Relaxed surfaces of MgBeSe2 (I-42d)

Miller indices refer to the conventional cell with roughly a = 5.6 Å, c = 10.5 Å. A slab's termination, or an adsorbate's site, needn't be the most stable one. Unless it was free, the lattice is the bulk crystal's, which may come from another functional.

A (102) slab (12 Be, 12 Mg and 24 Se atoms), relaxed in r2SCAN:
48
Lattice="5.6443 0 0 0 15.5624 0 0 0 24.3925" pbc="T T F"
Se 4.335 2.195 7.057
Se 4.522 5.817 7.205
Se 3.949 13.582 7.194
Se 4.138 9.406 7.422
Mg 5.375 0.004 7.686
Mg 5.334 11.573 7.732
Be 5.351 3.926 7.814
Be 5.348 7.691 7.882
Mg 2.918 1.89 9.157
Mg 2.885 5.766 9.155
Se 1.427 7.858 9.188
Be 2.867 9.615 9.236
Be 2.934 13.502 9.171
Se 1.241 3.817 9.346
Se 1.722 11.566 9.259
Se 1.543 15.287 9.429
Se 4.337 13.583 10.991
Se 4.562 1.731 11.163
Se 4.031 9.534 11.229
Be 0.097 15.353 11.208
Be 0.052 3.692 11.274
Mg 0.037 7.563 11.329
Mg 0.112 11.448 11.282
Se 4.253 5.434 11.352
Se 1.431 3.784 13.04
Mg 2.859 1.655 13.064
Be 2.874 5.526 13.119
Mg 2.934 13.332 13.11
Se 1.74 7.487 13.23
Be 2.92 9.427 13.185
Se 1.208 15.246 13.163
Se 1.514 11.197 13.401
Se 4.063 5.401 15.046
Se 4.365 9.493 14.963
Se 4.544 13.214 15.133
Se 4.25 1.36 15.205
Mg 0.063 3.452 15.237
Mg 0.096 7.328 15.235
Be 0.112 11.278 15.222
Be 0.045 15.165 15.156
Be 2.526 1.527 16.51
Be 2.529 5.291 16.578
Mg 2.553 9.214 16.707
Mg 2.511 13.207 16.66
Se 1.316 15.374 16.971
Se 1.7 3.401 17.188
Se 1.127 11.198 17.199
Se 1.513 7.023 17.336

A (110) slab (6 Be, 6 Mg and 12 Se atoms), relaxed in r2SCAN:
24
Lattice="6.6797 0 0 -1.9104 6.4007 0 0 0 24.6668" pbc="T T F"
Se 2.628 5.728 7.068
Se -0.061 2.246 7.408
Mg 2.192 3.341 7.696
Be 6.379 0.127 7.804
Se -0.877 5.425 9.136
Be -0.889 3.143 9.276
Mg 1.501 6.386 9.259
Se 3.644 2.504 9.578
Se 0.295 2.521 11.136
Mg -1.831 6.368 11.35
Be 2.45 3.177 11.377
Se 2.45 5.438 11.478
Se 3.405 2.238 13.189
Mg -0.876 3.168 13.317
Be 1.495 6.377 13.29
Se -0.66 5.722 13.531
Se 2.689 5.705 15.089
Mg 2.456 3.186 15.408
Be -1.844 6.344 15.391
Se 0.078 2.224 15.53
Be 5.424 3.327 16.863
Mg 3.147 0.141 16.971
Se -1.017 5.446 17.259
Se 3.583 2.528 17.598

A (101) slab (12 Be, 12 Mg and 24 Se atoms), relaxed in r2SCAN:
48
Lattice="5.6443 0 0 0 12.1085 0 0 0 29.3006" pbc="T T F"
Se 3.723 10.356 6.986
Mg 4.95 8.538 8.191
Mg 4.263 0.363 8.317
Se 4.018 6.229 8.475
Be 2.203 10.553 8.487
Se 1.362 0.432 8.579
Be 5.319 4.799 9.416
Se 1.473 8.793 9.543
Se 4.577 2.757 9.557
Be 2.762 6.98 10.147
Be 0.231 1.036 10.446
Se 1.373 5.294 10.672
Se 4.359 11.481 10.78
Mg 2.888 3.32 11.405
Mg 0.054 9.494 11.582
Se 3.954 7.637 12.043
Se 1.271 1.593 12.287
Mg 5.627 5.805 12.78
Mg 2.919 11.846 12.824
Se 4.251 3.799 13.563
Se 1.474 9.894 13.667
Be 2.87 8.15 13.975
Be 0.037 2.135 14.092
Se 1.726 6.31 14.582
Se 4.548 0.275 14.718
Be 2.859 4.45 15.209
Be 0.047 10.543 15.325
Se 4.296 8.8 15.633
Se 1.429 2.786 15.738
Mg 2.805 0.78 16.52
Mg 0.097 6.848 16.476
Se 4.093 4.992 17.013
Se 1.132 11.057 17.257
Mg 2.876 9.199 17.719
Mg 0.065 3.264 17.896
Se 1.537 7.213 18.521
Se 4.195 1.291 18.629
Be 3.053 5.549 18.855
Be 5.584 11.713 19.153
Se 1.755 3.827 19.744
Se 4.295 9.9 19.757
Be 2.496 1.786 19.884
Se 4.185 6.153 20.721
Se 1.196 0.356 20.826
Be 5.025 8.14 20.814
Mg 1.441 6.222 20.984
Mg 2.128 10.156 21.11
Se 0.901 8.337 22.315

A (103) slab (16 Be, 16 Mg and 32 Se atoms), relaxed in r2SCAN with the first 22 atoms held:
64
Lattice="10.4084 0 0 3.0608 10.8656 0 0 0 26.3906" pbc="T T F"
Se 3.658 3.368 11.17
Se 5.188 8.8 11.17
Be 4.9 1.552 11.686
Be 6.43 6.985 11.686
Se 7.049 2.141 12.064
Se 8.579 7.574 12.064
Be 8.574 0.517 12.441
Be 10.104 5.95 12.441
Se 10.581 1.417 12.958
Se 12.111 6.85 12.958
Mg 3.369 4.915 13.195
Mg 4.9 10.348 13.195
Se 4.129 0.574 13.573
Se 5.66 6.007 13.573
Mg 7.043 3.88 13.95
Mg 8.574 9.313 13.95
Se 9.475 4.661 14.187
Se 11.005 10.094 14.187
Be 10.717 2.845 14.704
Be 12.247 8.278 14.704
Se 2.457 3.435 15.081
Se 3.988 8.867 15.081
Se 4.283 3.245 7.395
Se 5.946 9.311 7.363
Mg 3.092 1.03 7.562
Se 8.39 2.171 8.129
Se 9.744 7.51 8.065
Mg 7.233 7.312 8.202
Mg 5.985 1.786 8.45
Se 2.719 6.284 8.817
Be 11.016 6.086 9.051
Be 9.419 0.642 9.159
Se 1.149 0.88 9.157
Be 4.075 4.567 9.266
Be 5.661 10.001 9.413
Se 6.209 5.579 9.81
Se 4.743 0.125 9.949
Mg 9.492 9.011 10.1
Mg 7.97 3.725 10.154
Se 10.259 4.726 10.591
Se 11.778 10.07 10.604
Mg 2.806 7.875 10.802
Mg 1.254 2.638 10.979
Be 3.984 1.765 15.415
Be 5.437 7.213 15.494
Se 7.513 8.115 15.936
Se 6.003 2.645 15.966
Mg 9.159 6.191 16.296
Mg 7.65 0.677 16.365
Se 11.398 7.382 16.546
Se 10.004 1.827 16.619
Se 3.335 0.405 17.159
Be 6.314 4.407 17.21
Mg 2.519 5.466 17.156
Mg 3.978 10.164 17.246
Se 4.95 6.039 17.294
Be 7.955 9.73 17.278
Mg 1.974 2.394 17.584
Be 9.861 3.574 18.018
Be 11.478 8.955 18.123
Se 8.165 4.816 18.208
Se 9.718 10.231 18.298
Se 1.251 4.213 19.007
Se 2.751 9.455 19.195
